Relaxed structures from a DFT study of these cases:
- Mo(CO)6 adsorbed on a full inhibitor layer of bis(dimethylamino)dimethylsilane (bound by SiMe2(NMe2)2 → SiC6H17N2* + ½ H2; 2.0 per nm²) on bare Mo(110)
- the reaction Mo(CO)6 → Mo(CO)5* + CO* at a full inhibitor layer of bis(dimethylamino)dimethylsilane (bound by SiMe2(NMe2)2 → SiC6H17N2* + ½ H2; 2.0 per nm²) on bare Mo(110)
- the reaction [C6H17N2Si]* + Mo(CO)6 → [C6H17N2Si]Mo(CO)5* + CO at a full inhibitor layer of bis(dimethylamino)dimethylsilane (bound by SiMe2(NMe2)2 → SiC6H17N2* + ½ H2; 2.0 per nm²) on bare Mo(110)
- Mo(CO)6 adsorbed on a full inhibitor layer of bis(dimethylamino)dimethylsilane (bound by SiMe2(NMe2)2 → SiC6H17N2* + ½ H2; 2.0 per nm²), less one molecule per cell, on bare Mo(110)

They can include metastable forms and reference structures, such as a clean host or a free molecule. Learned potentials proposed many of the starting structures, and made any amorphous part.

A slab (C18H34Mo89N4O6Si2), relaxed in r2SCAN+rVV10 with the first 44 atoms held:
153
Lattice="12.9631 0 0 -6.1003 11.8623 0 0 0 27.5" pbc="T T F"
Mo 6.482 0 6
Mo 9.15 0.539 6
Mo 11.819 1.078 6
Mo 1.525 1.618 6
Mo 4.194 2.157 6
Mo 6.863 2.696 6
Mo 9.532 3.235 6
Mo -0.762 3.774 6
Mo 1.906 4.314 6
Mo 4.575 4.853 6
Mo 7.244 5.392 6
Mo -3.05 5.931 6
Mo -0.381 6.47 6
Mo 2.288 7.01 6
Mo 4.957 7.549 6
Mo 7.625 8.088 6
Mo -2.669 8.627 6
Mo 0 9.166 6
Mo 2.669 9.706 6
Mo 5.338 10.245 6
Mo -4.957 10.784 6
Mo -2.288 11.323 6
Mo 0 0 8.223
Mo 2.669 0.539 8.223
Mo 5.338 1.078 8.223
Mo 8.007 1.618 8.223
Mo 10.676 2.157 8.223
Mo 0.381 2.696 8.223
Mo 3.05 3.235 8.223
Mo 5.719 3.774 8.223
Mo 8.388 4.314 8.223
Mo -1.906 4.853 8.223
Mo 0.763 5.392 8.223
Mo 3.431 5.931 8.223
Mo 6.1 6.47 8.223
Mo 8.769 7.01 8.223
Mo -1.525 7.549 8.223
Mo 1.144 8.088 8.223
Mo 3.813 8.627 8.223
Mo 6.482 9.166 8.223
Mo -3.813 9.706 8.223
Mo -1.144 10.245 8.223
Mo 1.525 10.784 8.223
Mo 4.194 11.323 8.223
Mo 6.865 2.704 10.437
Mo -0.384 6.465 10.446
Mo 2.284 7.013 10.449
Mo 5.356 10.234 10.439
Mo -4.965 10.804 10.45
Mo 6.48 0.003 10.465
Mo 9.157 0.546 10.476
Mo 11.806 1.07 10.467
Mo 1.526 1.619 10.451
Mo 4.196 2.15 10.45
Mo 9.519 3.227 10.472
Mo -0.78 3.755 10.467
Mo 1.91 4.319 10.458
Mo 4.583 4.856 10.454
Mo 7.265 5.409 10.466
Mo -3.039 5.936 10.472
Mo 4.951 7.548 10.461
Mo 7.638 8.096 10.476
Mo -2.682 8.62 10.485
Mo -0.009 9.162 10.461
Mo 2.665 9.714 10.459
Mo -2.291 11.308 10.467
Mo 2.642 0.592 12.631
Mo 5.345 1.103 12.556
Mo 7.974 1.648 12.649
Mo 0.374 2.716 12.556
Mo 3.064 3.278 12.579
Mo 5.685 3.807 12.564
Mo 8.402 4.337 12.588
Mo -1.926 4.813 12.592
Mo 0.808 5.361 12.554
Mo 3.436 5.94 12.624
Mo 6.085 6.458 12.579
Mo -1.482 7.491 12.641
Mo 1.159 8.058 12.587
Mo 3.809 8.591 12.573
Mo 6.489 9.17 12.571
Mo -3.75 9.704 12.643
Mo -1.16 10.291 12.645
Mo 1.529 10.714 12.626
Mo 4.141 11.312 12.611
Mo 6.846 11.855 12.571
Mo 10.712 2.107 12.738
Mo 8.729 7.032 12.743
C -2.657 9.913 14.646
C 3.07 10.945 14.597
H 1.971 10.693 14.699
O 2.741 1.054 14.821
H -1.582 10.233 14.761
H 8.712 3.617 14.946
H -2.145 5.386 14.91
H 5.698 11.495 14.904
N 7.888 1.679 15.037
N -1.353 7.342 15.03
H 7.69 9.41 14.983
H -0.07 1.033 15.066
N 10.841 1.535 15.146
H 0.754 7.442 15.118
N 8.635 7.495 15.15
H 3.537 10.105 15.129
H 5.785 1.626 15.155
H 6.964 3.554 15.246
H -0.392 5.479 15.209
H 6.586 8.025 15.155
H -3.187 10.694 15.199
H 6.554 0.046 15.401
C 11.952 0.589 15.425
C -1.358 5.933 15.45
H -0.052 8.998 15.398
Si 9.302 0.676 15.511
C 7.921 3.081 15.484
Si -2.772 8.314 15.532
C 7.543 8.448 15.49
C 6.646 1.111 15.612
H -0.865 3.139 15.634
H 7.37 5.886 15.619
C -0.112 7.929 15.596
H 9.089 5.519 15.773
C 2.818 1.315 15.948
H 10.386 3.485 15.862
C 8.337 6.281 15.941
C 11.146 2.721 15.973
H 12.048 0.393 16.501
H -1.53 5.821 16.532
H 8.09 3.169 16.569
H 7.485 8.617 16.574
H 6.613 1.28 16.696
H -0.047 7.744 16.676
H 11.235 2.452 17.034
H 8.286 6.511 17.013
C 9.23 0.471 17.378
O 5.209 3.964 17.375
C -2.698 8.474 17.403
C 4.396 3.184 17.558
O 0.758 4.097 17.636
C 1.523 3.252 17.722
H -1.819 9.05 17.695
H 2.275 11.71 17.654
H 4.024 11.825 17.748
H -3.571 9.009 17.786
H 9.141 1.415 17.921
Mo 2.94 1.773 17.936
H -2.65 7.514 17.924
C 4.392 0.349 18.191
C 1.509 0.354 18.309
O -0.888 11.428 18.342
O -5.376 11.405 18.5
C 3.043 2.213 19.939
O 3.099 2.461 21.055

A slab (C18H34Mo89N4O6Si2), relaxed in r2SCAN+rVV10 with the first 44 atoms held:
153
Lattice="12.9631 0 0 -6.1003 11.8623 0 0 0 27.5" pbc="T T F"
Mo 6.482 0 6
Mo 9.15 0.539 6
Mo 11.819 1.078 6
Mo 1.525 1.618 6
Mo 4.194 2.157 6
Mo 6.863 2.696 6
Mo 9.532 3.235 6
Mo -0.762 3.774 6
Mo 1.906 4.314 6
Mo 4.575 4.853 6
Mo 7.244 5.392 6
Mo -3.05 5.931 6
Mo -0.381 6.47 6
Mo 2.288 7.01 6
Mo 4.957 7.549 6
Mo 7.625 8.088 6
Mo -2.669 8.627 6
Mo 0 9.166 6
Mo 2.669 9.706 6
Mo 5.338 10.245 6
Mo -4.957 10.784 6
Mo -2.288 11.323 6
Mo 0 0 8.223
Mo 2.669 0.539 8.223
Mo 5.338 1.078 8.223
Mo 8.007 1.618 8.223
Mo 10.676 2.157 8.223
Mo 0.381 2.696 8.223
Mo 3.05 3.235 8.223
Mo 5.719 3.774 8.223
Mo 8.388 4.314 8.223
Mo -1.906 4.853 8.223
Mo 0.763 5.392 8.223
Mo 3.431 5.931 8.223
Mo 6.1 6.47 8.223
Mo 8.769 7.01 8.223
Mo -1.525 7.549 8.223
Mo 1.144 8.088 8.223
Mo 3.813 8.627 8.223
Mo 6.482 9.166 8.223
Mo -3.813 9.706 8.223
Mo -1.144 10.245 8.223
Mo 1.525 10.784 8.223
Mo 4.194 11.323 8.223
Mo 4.199 2.139 10.441
Mo 6.907 2.673 10.408
Mo 4.605 4.822 10.388
Mo -0.388 6.478 10.446
Mo 2.241 7.039 10.391
Mo -0.039 9.19 10.429
Mo -2.302 11.316 10.447
Mo 6.479 0.008 10.451
Mo 9.187 0.534 10.478
Mo 11.827 1.092 10.514
Mo 1.539 1.636 10.477
Mo 9.54 3.225 10.475
Mo -0.778 3.786 10.464
Mo 1.902 4.313 10.502
Mo 7.27 5.403 10.472
Mo -3.039 5.949 10.46
Mo 4.955 7.555 10.46
Mo 7.611 8.084 10.478
Mo -2.692 8.621 10.482
Mo 2.662 9.711 10.477
Mo 5.344 10.226 10.453
Mo -4.977 10.8 10.458
Mo 5.722 3.757 12.521
Mo 3.462 5.951 12.498
Mo 2.707 0.575 12.625
Mo 5.335 1.084 12.566
Mo 7.984 1.662 12.629
Mo 8.469 4.323 12.557
Mo -1.879 4.828 12.595
Mo 1.103 8.091 12.586
Mo 6.439 9.122 12.601
Mo -3.751 9.697 12.6
Mo -1.163 10.282 12.625
Mo 1.496 10.788 12.589
Mo 6.834 11.827 12.568
Mo 3.136 3.21 12.696
Mo 0.741 5.426 12.68
Mo 6.141 6.425 12.675
Mo 8.685 7.028 12.732
Mo -1.508 7.527 12.651
Mo 3.795 8.624 12.672
Mo 4.118 11.298 12.657
Mo 10.723 2.095 12.762
Mo 0.449 2.721 12.76
C 4.432 4.777 13.908
C 2.11 6.734 13.934
C 1.295 1.521 14.079
O 5.688 4.957 14.345
O 2.342 8.018 14.326
C -2.662 9.98 14.583
C 2.916 10.957 14.597
H -1.545 10.097 14.709
H 1.822 10.677 14.673
H 7.647 9.629 14.788
O 1.865 0.751 14.861
H 5.673 1.753 14.939
H 8.69 3.647 14.923
H -2.659 5.523 14.878
H 6.425 8.302 14.918
N 7.79 1.732 14.984
Mo 2.468 4.762 14.959
H 5.524 11.382 15.004
H -0.905 5.366 15.13
N -1.611 7.34 15.072
N 8.443 7.659 15.114
H 3.372 10.116 15.135
H -3.06 10.858 15.096
N 10.703 1.449 15.214
H 6.381 0.152 15.281
H 6.952 3.641 15.305
C 7.389 8.689 15.303
C -1.798 5.926 15.427
Si 9.122 0.673 15.537
H -0.267 0.829 15.542
C 6.484 1.22 15.468
C 7.895 3.124 15.472
H 0.438 7.139 15.521
Si -2.947 8.43 15.524
H -0.123 8.81 15.516
C 11.698 0.416 15.631
H 7.032 6.198 15.687
H -0.889 2.933 15.758
H 10.399 3.475 15.786
C -0.387 7.79 15.795
C 3.185 3.179 15.949
H 8.709 5.697 15.908
C 11.055 2.644 16.015
C 8.025 6.533 15.989
C 3.509 5.924 16.156
C 1.054 4.674 16.376
H 7.231 8.918 16.365
H 6.346 1.425 16.535
H 8.128 3.165 16.546
H -1.939 5.777 16.507
O 3.65 2.344 16.597
H 11.551 0.128 16.68
O 4.16 6.627 16.799
H -0.533 7.722 16.879
H 7.978 6.854 17.036
H 11.011 2.432 17.092
O 0.369 4.601 17.309
C 8.912 0.462 17.389
C -2.945 8.676 17.383
H 1.881 11.786 17.586
H -3.872 9.154 17.709
H -2.129 9.339 17.676
H 3.614 11.726 17.823
H 8.868 1.405 17.939
H -2.838 7.745 17.946

A slab (C18H34Mo89N4O6Si2), relaxed in r2SCAN+rVV10 with the first 44 atoms held:
153
Lattice="12.9631 0 0 -6.1003 11.8623 0 0 0 27.5" pbc="T T F"
Mo 6.482 0 6
Mo 9.15 0.539 6
Mo 11.819 1.078 6
Mo 1.525 1.618 6
Mo 4.194 2.157 6
Mo 6.863 2.696 6
Mo 9.532 3.235 6
Mo -0.762 3.774 6
Mo 1.906 4.314 6
Mo 4.575 4.853 6
Mo 7.244 5.392 6
Mo -3.05 5.931 6
Mo -0.381 6.47 6
Mo 2.288 7.01 6
Mo 4.957 7.549 6
Mo 7.625 8.088 6
Mo -2.669 8.627 6
Mo 0 9.166 6
Mo 2.669 9.706 6
Mo 5.338 10.245 6
Mo -4.957 10.784 6
Mo -2.288 11.323 6
Mo 0 0 8.223
Mo 2.669 0.539 8.223
Mo 5.338 1.078 8.223
Mo 8.007 1.618 8.223
Mo 10.676 2.157 8.223
Mo 0.381 2.696 8.223
Mo 3.05 3.235 8.223
Mo 5.719 3.774 8.223
Mo 8.388 4.314 8.223
Mo -1.906 4.853 8.223
Mo 0.763 5.392 8.223
Mo 3.431 5.931 8.223
Mo 6.1 6.47 8.223
Mo 8.769 7.01 8.223
Mo -1.525 7.549 8.223
Mo 1.144 8.088 8.223
Mo 3.813 8.627 8.223
Mo 6.482 9.166 8.223
Mo -3.813 9.706 8.223
Mo -1.144 10.245 8.223
Mo 1.525 10.784 8.223
Mo 4.194 11.323 8.223
Mo 4.2 2.155 10.447
Mo 6.866 2.701 10.444
Mo -0.385 6.465 10.444
Mo 5.355 10.236 10.441
Mo -4.974 10.794 10.441
Mo 6.485 0.005 10.459
Mo 9.161 0.547 10.478
Mo 11.81 1.074 10.473
Mo 1.534 1.617 10.46
Mo 9.522 3.229 10.473
Mo -0.783 3.758 10.469
Mo 1.904 4.313 10.461
Mo 4.577 4.851 10.458
Mo 7.264 5.408 10.466
Mo -3.04 5.938 10.472
Mo 2.282 7.009 10.45
Mo 4.947 7.549 10.459
Mo 7.634 8.093 10.471
Mo -2.679 8.62 10.477
Mo -0.002 9.161 10.458
Mo 2.666 9.715 10.46
Mo -2.285 11.313 10.459
Mo 2.673 0.575 12.572
Mo 5.324 1.106 12.577
Mo 7.973 1.657 12.647
Mo 0.398 2.704 12.582
Mo 3.054 3.24 12.614
Mo 5.679 3.805 12.562
Mo 8.4 4.347 12.589
Mo -1.922 4.818 12.592
Mo 0.804 5.357 12.564
Mo 3.428 5.927 12.616
Mo 6.083 6.461 12.574
Mo -1.487 7.514 12.643
Mo 1.16 8.058 12.582
Mo 3.807 8.593 12.57
Mo 6.485 9.17 12.572
Mo -3.76 9.712 12.616
Mo -1.155 10.303 12.631
Mo 1.535 10.723 12.629
Mo 4.142 11.317 12.617
Mo 6.859 11.86 12.572
Mo 10.719 2.119 12.743
Mo 8.727 7.047 12.736
C -2.69 10.04 14.606
C 3.07 10.981 14.607
H -1.594 10.299 14.711
H 1.974 10.717 14.707
H 8.659 3.666 14.949
H -2.218 5.503 14.906
H 7.65 9.485 14.943
N 7.871 1.708 15.037
N -1.4 7.446 15.03
H 5.689 11.536 14.959
H -0.077 1.071 15.104
H 5.768 1.633 15.132
N 8.606 7.58 15.143
H 6.55 8.086 15.077
H 3.545 10.146 15.141
H -3.165 10.871 15.14
N 10.831 1.58 15.151
H -0.471 5.572 15.234
H 0.705 7.503 15.162
H 6.917 3.566 15.274
H 6.546 0.059 15.356
C 7.493 8.519 15.441
H -0.071 9.078 15.398
C 11.94 0.639 15.461
Si 9.292 0.718 15.513
C 7.887 3.108 15.495
C -1.434 6.039 15.46
Si -2.818 8.44 15.507
C 6.627 1.12 15.592
H 7.355 5.969 15.626
C -0.16 8.014 15.614
H -0.87 3.179 15.651
H 10.379 3.555 15.791
H 9.071 5.616 15.812
C 11.121 2.784 15.96
C 8.314 6.378 15.954
O 3.263 1.383 16.248
O 4.75 6.112 16.216
H 12.027 0.469 16.544
H -1.622 5.937 16.539
H 7.394 8.689 16.524
H 8.079 3.19 16.576
H 6.574 1.266 16.679
H -0.126 7.846 16.699
C 3.417 2.315 16.887
C 4.321 5.27 16.854
H 11.159 2.544 17.031
H 8.248 6.627 17.022
C 9.211 0.519 17.382
C -2.744 8.635 17.376
O 0.583 4.717 17.623
H -1.919 9.297 17.649
H 2.268 11.74 17.65
H 10.111 0.032 17.764
C 1.672 4.425 17.809
H -3.659 9.096 17.757
H 9.091 1.462 17.922
H -2.604 7.693 17.912
Mo 3.61 3.885 18.218
C 5.538 3.338 18.635
O 6.617 3.044 18.883
C 3.723 5.367 19.622
C 2.939 2.623 19.678
O 3.78 6.187 20.417
O 2.568 1.934 20.511
